Relaxed crystal structures

HgMo6S8 (R-3), relaxed in r2SCAN:
{"group": "R-3", "cell": {"a": 9.529, "c": 10.708}, "sites": [["Hg", "3a", 0, 0, 0], ["Mo", "18f", 0.013, 0.171, 0.395], ["S", "6c", 0, 0, 0.2246], ["S", "18f", 0.0227, 0.3857, 0.2551]]}

CaMo6S8 (R-3), relaxed in r2SCAN:
{"group": "R-3", "cell": {"a": 9.24, "c": 11.375}, "sites": [["Ca", "3a", 0, 0, 0], ["Mo", "18f", 0.0158, 0.1728, 0.4024], ["S", "6c", 0, 0, 0.2396], ["S", "18f", 0.0067, 0.3777, 0.251]]}

NaMo6S8 (R-3), relaxed in r2SCAN:
{"group": "R-3", "cell": {"a": 9.252, "c": 11.276}, "sites": [["Na", "3a", 0, 0, 0], ["Mo", "18f", 0.0127, 0.1728, 0.3968], ["S", "6c", 0, 0, 0.234], ["S", "18f", 0.0155, 0.3756, 0.2486]]}

MgMo6S8 (R-3), relaxed in r2SCAN:
{"group": "R-3", "cell": {"a": 9.353, "c": 10.825}, "sites": [["Mg", "3a", 0, 0, 0], ["Mo", "18f", 0.017, 0.1723, 0.3969], ["S", "6c", 0, 0, 0.2237], ["S", "18f", 0.011, 0.3833, 0.2532]]}

YbMo6S8 (R-3), relaxed in r2SCAN:
{"group": "R-3", "cell": {"a": 9.172, "c": 11.337}, "sites": [["Yb", "3a", 0, 0, 0], ["Mo", "18f", 0.0173, 0.1745, 0.4022], ["S", "6c", 0, 0, 0.2387], ["S", "18f", 0.0014, 0.378, 0.251]]}

LaMo6S8 (R-3), relaxed in r2SCAN:
{"group": "R-3", "cell": {"a": 9.2, "c": 11.548}, "sites": [["La", "3a", 0, 0, 0], ["Mo", "18f", 0.0153, 0.1734, 0.4045], ["S", "6c", 0, 0, 0.2446], ["S", "18f", 0.0038, 0.3761, 0.2508]]}

LaMo6Se8 (R-3), relaxed in r2SCAN:
{"group": "R-3", "cell": {"a": 9.577, "c": 12.07}, "sites": [["La", "3a", 0, 0, 0], ["Mo", "18f", 0.0149, 0.1671, 0.4086], ["Se", "6c", 0, 0, 0.2431], ["Se", "18f", -0.0001, 0.3716, 0.2509]]}

CaMo6S8 (P-1), relaxed in r2SCAN:
{"group": "P-1", "cell": {"a": 6.483, "b": 6.613, "c": 6.576, "alpha": 90.18, "beta": 88.95, "gamma": 90.46}, "sites": [["Ca", "1a", 0, 0, 0], ["Mo", "2i", 0.4191, 0.5591, 0.2289], ["Mo", "2i", 0.2347, 0.4205, 0.5586], ["Mo", "2i", 0.5611, 0.2285, 0.4168], ["S", "2i", 0.2462, 0.2398, 0.235], ["S", "2i", 0.258, 0.6248, 0.8759], ["S", "2i", 0.8713, 0.2573, 0.6206], ["S", "2i", 0.6235, 0.8726, 0.2618]]}
